Relaxed structures: Ir(001) on LiCl(110) (rock salt structure)

The metal film is strained to fit the substrate, and the learned potential PET-MAD placed it. DFT then relaxed the substrate's upper half and the film's two nearest planes, with the rest of the film rigid.

The substrate's slab alone (30 Cl and 30 Li atoms), relaxed in r2SCAN+rVV10:
60
Lattice="3.592 5.0798 0 -14.368 10.1597 0 0 0 26.3933" pbc="T T F"
Cl -0.008 2.537 5.5
Cl -7.192 7.617 5.5
Cl -3.6 7.617 5.5
Cl -0.008 7.617 5.5
Cl -10.784 12.697 5.5
Cl -7.192 12.697 5.5
Li -3.597 5.066 5.786
Li -0.005 5.066 5.786
Li -10.781 10.146 5.786
Li -7.189 10.146 5.786
Li -3.597 10.146 5.786
Li -10.781 15.226 5.786
Li -1.813 2.533 7.188
Li 1.779 2.533 7.188
Li -8.997 7.612 7.188
Li -5.405 7.612 7.188
Li -1.813 7.612 7.188
Li -8.997 12.692 7.188
Cl -5.394 5.078 7.337
Cl -1.802 5.078 7.337
Cl 1.789 5.078 7.337
Cl -12.578 10.158 7.337
Cl -8.986 10.158 7.337
Cl -5.395 10.158 7.337
Li 0 0 9.146
Cl -3.592 2.54 9.146
Cl 0 2.54 9.146
Li -7.184 5.08 9.146
Li -3.592 5.08 9.146
Li 0 5.08 9.146
Cl -10.776 7.62 9.146
Cl -7.184 7.62 9.146
Cl -3.592 7.62 9.146
Li -10.776 10.16 9.146
Li -7.184 10.16 9.146
Cl -10.776 12.7 9.146
Cl -5.375 5.094 10.944
Cl -1.802 5.086 10.94
Cl 1.796 5.079 10.944
Cl -8.997 10.144 10.947
Cl -12.57 10.152 10.939
Cl -5.39 10.159 10.943
Li -1.805 2.545 11.044
Li -12.57 12.691 11.043
Li -8.977 7.609 11.064
Li -5.398 7.628 11.063
Li -1.793 7.629 11.08
Li -8.987 12.688 11.08
Li 0 0.035 12.495
Li -0.001 5.029 12.494
Li -3.599 5.063 12.483
Li -3.595 10.142 12.496
Li -10.762 10.174 12.484
Li -7.173 10.173 12.49
Cl -3.583 2.541 12.733
Cl -0.004 2.54 12.734
Cl -3.594 7.673 12.738
Cl -7.187 12.643 12.737
Cl -10.792 12.693 12.736
Cl -7.188 7.619 12.765

The substrate's slab alone (30 Cl and 30 Li atoms), relaxed in r2SCAN+rVV10:
60
Lattice="3.592 5.0798 0 -14.368 10.1597 0 0 0 26.3933" pbc="T T F"
Cl -0.008 2.537 5.5
Cl -7.192 7.617 5.5
Cl -3.6 7.617 5.5
Cl -0.008 7.617 5.5
Cl -10.784 12.697 5.5
Cl -7.192 12.697 5.5
Li -3.597 5.066 5.786
Li -0.005 5.066 5.786
Li -10.781 10.146 5.786
Li -7.189 10.146 5.786
Li -3.597 10.146 5.786
Li -10.781 15.226 5.786
Li -1.813 2.533 7.188
Li 1.779 2.533 7.188
Li -8.997 7.612 7.188
Li -5.405 7.612 7.188
Li -1.813 7.612 7.188
Li -8.997 12.692 7.188
Cl -5.394 5.078 7.337
Cl -1.802 5.078 7.337
Cl 1.789 5.078 7.337
Cl -12.578 10.158 7.337
Cl -8.986 10.158 7.337
Cl -5.395 10.158 7.337
Li 0 0 9.146
Cl -3.592 2.54 9.146
Cl 0 2.54 9.146
Li -7.184 5.08 9.146
Li -3.592 5.08 9.146
Li 0 5.08 9.146
Cl -10.776 7.62 9.146
Cl -7.184 7.62 9.146
Cl -3.592 7.62 9.146
Li -10.776 10.16 9.146
Li -7.184 10.16 9.146
Cl -10.776 12.7 9.146
Cl -5.391 5.081 10.953
Cl -1.799 5.081 10.953
Cl 1.793 5.081 10.953
Cl -12.575 10.161 10.953
Cl -8.983 10.161 10.953
Cl -5.391 10.161 10.953
Li -1.815 2.536 11.1
Li 1.777 2.536 11.1
Li -8.999 7.616 11.1
Li -5.407 7.616 11.1
Li -1.815 7.616 11.1
Li -8.999 12.696 11.1
Li -3.599 5.041 12.503
Li -0.007 5.041 12.503
Li -10.783 10.121 12.503
Li -7.191 10.121 12.503
Li -3.599 10.121 12.503
Li -10.783 15.201 12.503
Cl -0.016 2.545 12.787
Cl -7.2 7.625 12.787
Cl -3.608 7.625 12.787
Cl -0.016 7.625 12.787
Cl -10.792 12.704 12.787
Cl -7.2 12.704 12.787

The strained film alone (60 Ir atoms), relaxed in r2SCAN+rVV10:
60
Lattice="3.592 5.0798 0 -14.368 10.1597 0 0 0 26.3933" pbc="T T F"
Ir -0.071 2.451 15.143
Ir -2.705 2.79 15.143
Ir 3.042 4.822 15.143
Ir 0.408 5.16 15.143
Ir -2.226 5.499 15.143
Ir -4.86 5.838 15.143
Ir -7.494 6.176 15.143
Ir -1.747 8.208 15.143
Ir -4.381 8.547 15.143
Ir -7.015 8.886 15.143
Ir -9.649 9.224 15.143
Ir -12.283 9.563 15.143
Ir -6.536 11.595 15.143
Ir -9.17 11.934 15.143
Ir -11.804 12.272 15.143
Ir -1.627 1.266 16.975
Ir 1.486 3.637 16.975
Ir -1.148 3.975 16.975
Ir -3.782 4.314 16.975
Ir -6.416 4.653 16.975
Ir -0.669 6.684 16.975
Ir -3.303 7.023 16.975
Ir -5.937 7.362 16.975
Ir -8.571 7.7 16.975
Ir -11.205 8.039 16.975
Ir -5.458 10.071 16.975
Ir -8.092 10.41 16.975
Ir -10.726 10.748 16.975
Ir -13.36 11.087 16.975
Ir -10.247 13.458 16.975
Ir -0.069 2.452 18.919
Ir -2.704 2.791 18.919
Ir 3.044 4.823 18.919
Ir 0.41 5.162 18.919
Ir -2.225 5.5 18.919
Ir -4.859 5.839 18.919
Ir -7.493 6.177 18.919
Ir -1.746 8.209 18.919
Ir -4.38 8.548 18.919
Ir -7.014 8.887 18.919
Ir -9.648 9.225 18.919
Ir -12.282 9.564 18.919
Ir -6.535 11.596 18.919
Ir -9.169 11.935 18.919
Ir -11.803 12.273 18.919
Ir -1.626 1.267 20.836
Ir 1.487 3.638 20.836
Ir -1.147 3.976 20.836
Ir -3.781 4.315 20.836
Ir -6.415 4.653 20.836
Ir -0.668 6.685 20.836
Ir -3.302 7.024 20.836
Ir -5.936 7.363 20.836
Ir -8.57 7.701 20.836
Ir -11.205 8.04 20.836
Ir -5.457 10.072 20.836
Ir -8.091 10.411 20.836
Ir -10.726 10.749 20.836
Ir -13.36 11.088 20.836
Ir -10.247 13.459 20.836
